Relaxed point defects in MgB7 (Imma)

Each is one defect in a periodic cell, named by the atoms that it adds and removes. Nearby atoms may have rearranged, and its site needn't be the most stable one. Unless it was free, the lattice is the bulk crystal's, which may come from another functional.

Mo in place of one B atom (B111Mg16Mo, charge +4, atomic moments summing to 0.8 μB), loosely relaxed in r2SCAN:
128
Lattice="-5.9572 0 -8.1004 -5.9572 0 8.1004 0 10.4365 0" pbc="T T T"
B -5.955 6.933 -7.901
B -5.955 8.678 -7.914
B -5.955 0.891 -6.885
B -5.955 4.319 -6.751
B -6.901 5.846 -6.797
B -5.01 5.846 -6.797
Mg -7.404 2.564 -5.994
Mg -4.506 2.564 -5.993
Mg -5.956 7.52 -5.215
Mo -5.95 0.132 -4.951
B -5.956 4.074 -5.033
B -7.51 4.404 -4.394
B -4.401 4.404 -4.394
B -7.731 0.885 -4.31
B -4.181 0.884 -4.311
B -9.059 1.779 -3.801
B -2.852 1.779 -3.802
B -8.966 3.5 -3.84
B -2.945 3.5 -3.84
B -7.471 6.039 -3.683
B -4.439 6.038 -3.683
B -7.542 9.629 -3.66
B -4.368 9.629 -3.66
B -5.955 8.969 -3.152
B -5.955 6.688 -3.111
Mg -5.963 2.702 -2.879
B -8.107 0.702 -2.652
B -3.804 0.701 -2.653
B -9.869 4.572 -2.733
B -8.014 4.566 -2.716
B -3.897 4.566 -2.717
B -2.042 4.572 -2.733
B -8.939 6.093 -2.624
B -2.971 6.093 -2.624
B -8.976 9.579 -2.605
B -2.934 9.579 -2.605
Mg -10.43 7.806 -2.012
Mg -7.435 7.822 -1.992
Mg -4.475 7.822 -1.992
Mg -1.48 7.806 -2.012
B -5.955 6.086 -1.417
B -5.955 9.61 -1.437
B -6.898 0.684 -1.319
B -5.012 0.684 -1.319
B -6.888 4.562 -1.316
B -5.023 4.562 -1.316
Mg -8.948 2.714 -1.094
Mg -2.979 2.715 -1.094
B -8.936 6.69 -0.941
B -2.974 6.69 -0.94
B -8.932 8.954 -0.926
B -2.978 8.954 -0.926
B -10.44 6.021 -0.375
B -7.428 6.032 -0.363
B -4.483 6.033 -0.363
B -1.471 6.021 -0.375
B -10.436 9.622 -0.391
B -7.428 9.634 -0.37
B -4.482 9.633 -0.37
B -1.475 9.622 -0.391
B -5.955 1.752 -0.202
B -5.955 3.492 -0.198
B -5.955 6.962 0.196
B -5.955 8.708 0.187
B -10.406 0.849 0.283
B -1.505 0.849 0.283
B -10.433 4.381 0.346
B -1.478 4.381 0.346
B -7.426 0.825 0.363
B -4.485 0.825 0.363
B -7.432 4.406 0.367
B -4.479 4.406 0.367
B -8.937 1.52 0.931
B -2.973 1.52 0.931
B -8.95 3.715 0.953
B -2.961 3.715 0.953
Mg -8.777 7.748 1.083
Mg -3.135 7.748 1.083
B -6.884 5.889 1.318
B -5.027 5.889 1.318
B -10.922 9.768 1.28
B -6.875 9.777 1.312
B -5.036 9.777 1.312
B -0.988 9.768 1.28
B -5.955 0.875 1.423
B -5.955 4.37 1.425
Mg -7.412 2.639 1.99
Mg -4.498 2.639 1.991
B -8.834 0.894 2.608
B -3.077 0.894 2.609
B -8.925 4.349 2.614
B -2.986 4.35 2.614
B -9.853 5.87 2.718
B -7.998 5.885 2.727
B -3.913 5.885 2.727
B -2.057 5.87 2.718
B -9.754 9.786 2.702
B -7.95 9.776 2.726
B -3.961 9.776 2.726
B -2.157 9.786 2.702
Mg -5.956 7.778 2.949
B -5.956 1.511 3.1
B -5.955 3.757 3.114
B -7.402 0.829 3.685
B -4.509 0.829 3.685
B -7.454 4.417 3.681
B -4.457 4.417 3.681
B -8.929 6.957 3.836
B -2.982 6.957 3.836
B -8.894 8.694 3.836
B -3.017 8.694 3.836
B -7.459 6.043 4.409
B -4.451 6.043 4.409
B -7.44 9.611 4.415
B -4.471 9.611 4.416
B -5.955 6.702 4.984
B -5.956 8.93 4.988
Mg -5.963 2.659 5.135
B -7.929 0.676 5.376
B -3.982 0.676 5.376
B -6.865 0.669 6.735
B -5.045 0.669 6.736
B -5.955 6.072 6.671
B -5.955 9.56 6.67
B -6.89 4.554 6.765
B -5.021 4.554 6.765
B -5.955 1.755 7.81
B -5.955 3.477 7.858
